Relaxed structures: P63/mmc WSe2(0001) on P-3m1 Tm2O2S(0001)

9 cells of WSe2(0001) on 7 of Tm2O2S(0001), with [2-1-10] along [5-4-10]; the film is strained by −0.9% and −0.9% in the plane and +0.9% along its normal. The learned potential PET-MAD placed the film on the substrate, for up to three pairs of terminations. DFT then relaxed up to 6 Å on each side of the interface, with the rest of the substrate held and the rest of the film rigid, and the same atoms of each slab alone.

The interface (42 O, 21 S, 72 Se, 42 Tm and 36 W atoms), relaxed in r2SCAN+rVV10:
213
Lattice="-1.8527 9.627 0 -7.4109 -6.418 0 0 0 57.6" pbc="T T F"
O -7.411 -4.278 6.55
O -5.559 -1.069 6.55
O -1.853 -1.069 6.55
O -7.411 2.14 6.55
O -3.706 2.14 6.55
O -5.559 5.349 6.55
O -1.853 5.349 6.55
Tm -7.412 -2.139 7.171
Tm -3.707 -2.139 7.171
Tm -5.56 1.07 7.171
Tm -1.854 1.07 7.171
Tm -7.412 4.279 7.171
Tm -3.707 4.279 7.171
Tm -1.854 7.488 7.171
S -5.559 -3.208 9.071
S -7.412 0.001 9.071
S -3.707 0.001 9.071
S -0.001 0.001 9.071
S -5.559 3.21 9.071
S -1.854 3.21 9.071
S -3.707 6.419 9.071
Tm -7.413 -4.279 10.96
Tm -5.56 -1.07 10.96
Tm -1.855 -1.07 10.96
Tm -7.413 2.139 10.96
Tm -3.708 2.139 10.96
Tm -5.56 5.348 10.96
Tm -1.855 5.348 10.96
O -7.411 -2.139 11.58
O -3.705 -2.139 11.58
O -5.558 1.07 11.58
O -1.853 1.07 11.58
O -7.411 4.279 11.58
O -3.705 4.279 11.58
O -1.853 7.488 11.58
O -7.411 -4.279 13.253
O -5.558 -1.07 13.253
O -1.853 -1.07 13.253
O -7.411 2.139 13.253
O -3.705 2.139 13.253
O -5.558 5.348 13.253
O -1.853 5.348 13.253
Tm -7.411 -2.139 13.818
Tm -3.705 -2.139 13.818
Tm -5.558 1.07 13.818
Tm -1.853 1.07 13.818
Tm -7.411 4.279 13.818
Tm -3.705 4.279 13.818
Tm -1.853 7.488 13.818
S -5.558 -3.209 15.653
S -7.411 0 15.653
S -3.705 0 15.653
S 0 0 15.653
S -5.558 3.209 15.653
S -1.853 3.209 15.653
S -3.705 6.418 15.653
Tm -7.411 -4.279 17.489
Tm -5.558 -1.07 17.489
Tm -1.853 -1.07 17.489
Tm -7.411 2.139 17.489
Tm -3.705 2.139 17.489
Tm -5.558 5.348 17.489
Tm -1.853 5.348 17.489
O -7.411 -2.139 18.054
O -3.705 -2.139 18.054
O -5.558 1.07 18.054
O -1.853 1.07 18.054
O -7.411 4.279 18.054
O -3.705 4.279 18.054
O -1.853 7.488 18.054
O -7.41 -4.279 19.716
O -5.558 -1.069 19.716
O -1.853 -1.07 19.716
O -7.411 2.139 19.716
O -3.705 2.139 19.716
O -5.558 5.349 19.716
O -1.853 5.348 19.717
Tm -7.41 -2.139 20.277
Tm -3.705 -2.139 20.278
Tm -5.558 1.07 20.278
Tm -1.852 1.069 20.278
Tm -7.41 4.278 20.278
Tm -3.706 4.278 20.277
Tm -1.852 7.488 20.277
S -5.555 -3.208 22.109
S -7.409 0.003 22.107
S -3.704 0 22.114
S 0 0 22.11
S -5.557 3.208 22.109
S -1.851 3.207 22.106
S -3.708 6.42 22.109
Tm -7.405 -4.282 23.93
Tm -5.554 -1.062 23.948
Tm -7.408 2.143 23.934
Tm -3.7 2.137 23.944
Tm -5.562 5.349 23.939
Tm -1.853 5.349 23.917
Tm -1.855 -1.071 23.956
O -7.406 -2.131 24.496
O -3.711 -2.142 24.522
O -5.558 1.082 24.519
O -1.838 1.067 24.516
O -7.407 4.279 24.52
O -3.706 4.27 24.503
O -1.858 7.486 24.507
Se -7.197 -5.686 27.522
Se -4.722 -3.55 27.522
Se -7.821 -2.484 27.547
Se -2.239 -1.404 27.52
Se -5.342 -0.354 27.522
Se -8.412 0.721 27.537
Se -2.881 1.815 27.527
Se -5.954 2.874 27.521
Se -3.475 5.025 27.541
W -6.575 -3.908 29.207
W -4.099 -1.768 29.196
W -7.187 -0.703 29.215
W -1.637 0.382 29.198
W -4.728 1.441 29.198
W -7.805 2.515 29.201
W -2.258 3.588 29.219
W -5.337 4.657 29.203
W -2.858 6.801 29.211
Se -7.194 -5.689 30.878
Se -4.72 -3.546 30.879
Se -7.809 -2.485 30.893
Se -2.25 -1.4 30.877
Se -5.331 -0.344 30.88
Se -8.417 0.735 30.888
Se -2.878 1.798 30.881
Se -5.955 2.872 30.878
Se -3.489 5.02 30.89
Se -6.572 -3.897 34.144
Se -4.102 -1.757 34.144
Se -7.19 -0.687 34.144
Se -1.632 0.382 34.144
Se -4.72 1.452 34.144
Se -7.808 2.521 34.144
Se -2.249 3.591 34.144
Se -5.337 4.661 34.144
Se -2.867 6.8 34.144
W -7.189 -5.68 35.821
W -4.719 -3.54 35.821
W -7.807 -2.471 35.821
W -2.249 -1.401 35.821
W -5.337 -0.331 35.821
W -8.424 0.738 35.821
W -2.866 1.808 35.821
W -5.954 2.878 35.821
W -3.484 5.017 35.821
Se -6.572 -3.896 37.499
Se -4.102 -1.757 37.499
Se -7.19 -0.687 37.499
Se -1.632 0.382 37.499
Se -4.72 1.452 37.499
Se -7.808 2.522 37.499
Se -2.249 3.591 37.499
Se -5.337 4.661 37.499
Se -2.867 6.8 37.499
Se -7.189 -5.682 40.747
Se -4.718 -3.542 40.747
Se -7.806 -2.473 40.747
Se -2.248 -1.403 40.747
Se -5.336 -0.333 40.747
Se -8.424 0.736 40.747
Se -2.866 1.806 40.747
Se -5.954 2.876 40.747
Se -3.483 5.015 40.747
W -6.572 -3.899 42.424
W -4.102 -1.759 42.424
W -7.19 -0.69 42.424
W -1.632 0.38 42.424
W -4.72 1.45 42.424
W -7.807 2.519 42.424
W -2.249 3.589 42.424
W -5.337 4.659 42.424
W -2.867 6.798 42.424
Se -7.189 -5.681 44.102
Se -4.718 -3.542 44.102
Se -7.806 -2.472 44.102
Se -2.248 -1.403 44.102
Se -5.336 -0.333 44.102
Se -8.424 0.737 44.102
Se -2.865 1.806 44.102
Se -5.953 2.876 44.102
Se -3.483 5.015 44.102
Se -6.572 -3.906 47.413
Se -4.102 -1.767 47.413
Se -7.189 -0.697 47.413
Se -1.631 0.372 47.413
Se -4.719 1.442 47.413
Se -7.807 2.512 47.413
Se -2.249 3.581 47.413
Se -5.337 4.651 47.413
Se -2.866 6.79 47.413
W -7.189 -5.689 49.085
W -4.718 -3.55 49.085
W -7.806 -2.48 49.085
W -2.248 -1.41 49.085
W -5.336 -0.341 49.085
W -8.424 0.729 49.085
W -2.866 1.799 49.085
W -5.954 2.868 49.085
W -3.483 5.008 49.085
Se -6.569 -3.906 50.761
Se -4.099 -1.767 50.761
Se -7.187 -0.697 50.761
Se -1.629 0.373 50.761
Se -4.716 1.442 50.761
Se -7.804 2.512 50.761
Se -2.246 3.582 50.761
Se -5.334 4.651 50.761
Se -2.864 6.791 50.761

The strained slab of P63/mmc WSe2(0001) alone (72 Se and 36 W atoms), relaxed in r2SCAN+rVV10:
108
Lattice="-1.8527 9.627 0 -7.4109 -6.418 0 0 0 38.4" pbc="T T F"
Se -7.179 -5.674 7.576
Se -4.708 -3.535 7.576
Se -7.796 -2.465 7.576
Se -2.238 -1.395 7.576
Se -5.326 -0.326 7.576
Se -8.414 0.744 7.576
Se -2.855 1.813 7.576
Se -5.943 2.883 7.576
Se -3.473 5.022 7.576
W -6.56 -3.891 9.252
W -4.09 -1.752 9.252
W -7.178 -0.682 9.252
W -1.62 0.388 9.252
W -4.708 1.457 9.252
W -7.796 2.527 9.252
W -2.237 3.597 9.252
W -5.325 4.666 9.252
W -2.855 6.806 9.252
Se -7.178 -5.674 10.929
Se -4.708 -3.535 10.929
Se -7.796 -2.465 10.929
Se -2.238 -1.395 10.929
Se -5.326 -0.326 10.929
Se -8.414 0.744 10.929
Se -2.855 1.814 10.929
Se -5.943 2.883 10.929
Se -3.473 5.023 10.929
Se -6.568 -3.893 14.222
Se -4.098 -1.753 14.222
Se -7.186 -0.684 14.222
Se -1.628 0.386 14.222
Se -4.716 1.456 14.222
Se -7.803 2.525 14.222
Se -2.245 3.595 14.222
Se -5.333 4.665 14.222
Se -2.863 6.804 14.222
W -7.185 -5.676 15.899
W -4.715 -3.537 15.899
W -7.803 -2.467 15.899
W -2.244 -1.397 15.899
W -5.332 -0.328 15.899
W -8.42 0.742 15.899
W -2.862 1.812 15.899
W -5.95 2.881 15.899
W -3.48 5.021 15.899
Se -6.568 -3.892 17.577
Se -4.098 -1.753 17.577
Se -7.186 -0.683 17.577
Se -1.628 0.386 17.577
Se -4.716 1.456 17.577
Se -7.803 2.526 17.577
Se -2.245 3.595 17.577
Se -5.333 4.665 17.577
Se -2.863 6.804 17.577
Se -7.184 -5.678 20.825
Se -4.714 -3.538 20.825
Se -7.802 -2.469 20.825
Se -2.244 -1.399 20.825
Se -5.332 -0.329 20.825
Se -8.42 0.74 20.825
Se -2.861 1.81 20.825
Se -5.949 2.88 20.825
Se -3.479 5.019 20.825
W -6.568 -3.895 22.502
W -4.098 -1.756 22.502
W -7.186 -0.686 22.502
W -1.627 0.384 22.502
W -4.715 1.453 22.502
W -7.803 2.523 22.502
W -2.245 3.593 22.502
W -5.333 4.662 22.502
W -2.863 6.802 22.502
Se -7.184 -5.678 24.18
Se -4.714 -3.538 24.18
Se -7.802 -2.469 24.18
Se -2.244 -1.399 24.18
Se -5.332 -0.329 24.18
Se -8.419 0.74 24.18
Se -2.861 1.81 24.18
Se -5.949 2.88 24.18
Se -3.479 5.019 24.18
Se -6.568 -3.902 27.491
Se -4.098 -1.763 27.491
Se -7.185 -0.693 27.491
Se -1.627 0.376 27.491
Se -4.715 1.446 27.491
Se -7.803 2.516 27.491
Se -2.245 3.585 27.491
Se -5.333 4.655 27.491
Se -2.862 6.794 27.491
W -7.184 -5.685 29.163
W -4.714 -3.546 29.163
W -7.802 -2.476 29.163
W -2.244 -1.407 29.163
W -5.332 -0.337 29.163
W -8.42 0.733 29.163
W -2.861 1.802 29.163
W -5.949 2.872 29.163
W -3.479 5.011 29.163
Se -6.565 -3.902 30.839
Se -4.095 -1.763 30.839
Se -7.183 -0.693 30.839
Se -1.624 0.376 30.839
Se -4.712 1.446 30.839
Se -7.8 2.516 30.839
Se -2.242 3.585 30.839
Se -5.33 4.655 30.839
Se -2.86 6.794 30.839
